Relaxed surfaces of Cr2Mo3O12 (R-3c)

Miller indices refer to the conventional cell with roughly a = 9.2 Å, c = 23.7 Å. A slab's termination, or an adsorbate's site, needn't be the most stable one. Unless it was free, the lattice is the bulk crystal's, which may come from another functional.

A (10-14) slab with NH3 added as an adsorbate (8 Cr, 3 H, 12 Mo, 1 N and 48 O atoms), relaxed in r2SCAN+U with the first 20 atoms held:
72
Lattice="9.2042 0 0 0 13.2316 0 0 0 23.4348" pbc="T T F"
O 4.542 0.574 5.901
O 2.032 1.9 5.906
O 4.359 3.54 5.889
O 4.66 7.19 5.901
O 7.169 8.519 5.908
O 4.841 10.155 5.889
Cr 4.544 5.365 6.343
Cr 4.657 11.98 6.343
Mo 3.601 2.006 6.507
Mo 5.599 8.622 6.508
O 8.251 3.445 7.028
O 0.95 10.067 7.029
O 6.06 5.298 7.367
O 3.145 11.913 7.373
O 3.144 5.403 7.561
O 6.059 12.017 7.558
Mo 7.144 4.033 8.155
Mo 2.058 10.649 8.157
O 3.504 2.019 8.283
O 5.695 8.635 8.284
O 6.111 2.684 8.704
O 3.091 9.289 8.679
Mo 3.169 5.512 9.359
Mo 6.036 12.128 9.358
O 8.011 4.76 9.517
O 1.208 11.377 9.534
O 5.185 0.353 9.829
O 4.027 6.967 9.826
Cr 4.62 2.233 9.887
O 1.512 5.516 9.917
Cr 4.565 8.851 9.875
O 7.694 12.127 9.921
O 4.059 4.128 9.977
O 5.137 10.746 9.971
O 0.531 3.128 10.947
O 8.682 9.724 10.915
O 3.064 1.742 10.992
Cr 9.172 5.01 11.042
O 6.117 8.365 11.004
O 8.621 6.895 11.091
Cr 0.034 11.627 11.056
O 0.585 0.263 11.191
O 3.413 9.121 11.413
O 5.731 2.509 11.461
Mo 1.424 1.752 11.611
Mo 7.78 8.357 11.552
O 7.695 4.564 12.246
O 1.471 11.148 12.292
O 1.107 5.251 12.631
O 8.054 11.752 12.633
Mo 6.786 3.114 12.747
Mo 2.556 9.824 12.793
O 7.992 1.824 13.213
O 1.528 1.935 13.381
O 7.778 8.46 13.355
O 1.509 8.536 13.595
O 3.664 10.433 13.911
O 5.899 3.487 14.151
Mo 0.998 5.213 14.402
Mo 8.339 11.847 14.385
Cr 0.029 1.844 14.612
Cr 9.17 8.465 14.576
O 0.268 13.177 14.788
O 0.179 3.709 14.983
O 2.562 5.258 15.032
O 0.08 6.652 15.043
O 8.969 10.283 15.065
O 6.875 12.245 15.158
H 6.984 2.487 15.72
H 7.202 0.874 15.972
N 7.668 1.784 16.004
H 7.927 1.98 16.965

A (10-14) slab (8 Cr, 12 Mo and 48 O atoms), relaxed in r2SCAN+U with the first 20 atoms held:
68
Lattice="9.2042 0 0 0 13.2316 0 0 0 23.4348" pbc="T T F"
O 4.542 0.574 5.901
O 2.032 1.9 5.906
O 4.359 3.54 5.889
O 4.66 7.19 5.901
O 7.169 8.519 5.908
O 4.841 10.155 5.889
Cr 4.544 5.365 6.343
Cr 4.657 11.98 6.343
Mo 3.601 2.006 6.507
Mo 5.599 8.622 6.508
O 8.251 3.445 7.028
O 0.95 10.067 7.029
O 6.06 5.298 7.367
O 3.145 11.913 7.373
O 3.144 5.403 7.561
O 6.059 12.017 7.558
Mo 7.144 4.033 8.155
Mo 2.058 10.649 8.157
O 3.504 2.019 8.283
O 5.695 8.635 8.284
O 6.111 2.676 8.682
O 3.088 9.287 8.678
Mo 3.171 5.509 9.36
Mo 6.029 12.123 9.358
O 8.009 4.757 9.522
O 1.195 11.374 9.526
O 5.179 0.35 9.822
O 4.029 6.963 9.825
Cr 4.637 2.233 9.877
O 1.517 5.506 9.929
Cr 4.56 8.849 9.878
O 7.684 12.116 9.929
O 4.07 4.126 9.972
O 5.124 10.745 9.969
O 3.078 1.747 11
O 0.527 3.129 10.963
O 6.118 8.373 11.008
O 8.678 9.742 10.964
O 0.568 0.291 11.116
Cr 9.163 5.023 11.055
O 8.625 6.906 11.109
Cr 0.038 11.637 11.058
O 5.781 2.501 11.418
O 3.401 9.112 11.408
Mo 1.426 1.747 11.575
Mo 7.774 8.364 11.575
O 7.691 4.581 12.25
O 1.509 11.196 12.257
O 1.091 5.238 12.649
O 8.107 11.85 12.652
Mo 6.666 3.218 12.777
Mo 2.546 9.842 12.78
O 1.463 1.857 13.375
O 7.75 8.468 13.375
O 7.764 1.946 13.531
O 1.468 8.582 13.584
O 5.578 3.797 13.927
O 3.663 10.433 13.896
Mo 0.993 5.247 14.425
Mo 8.199 11.866 14.428
Cr 0.057 1.889 14.585
Cr 9.148 8.51 14.595
O 9.141 0.065 15.033
O 0.225 3.715 15.036
O 2.562 5.342 15.027
O 0.059 6.682 15.033
O 6.629 11.977 15.026
O 8.951 10.332 15.052
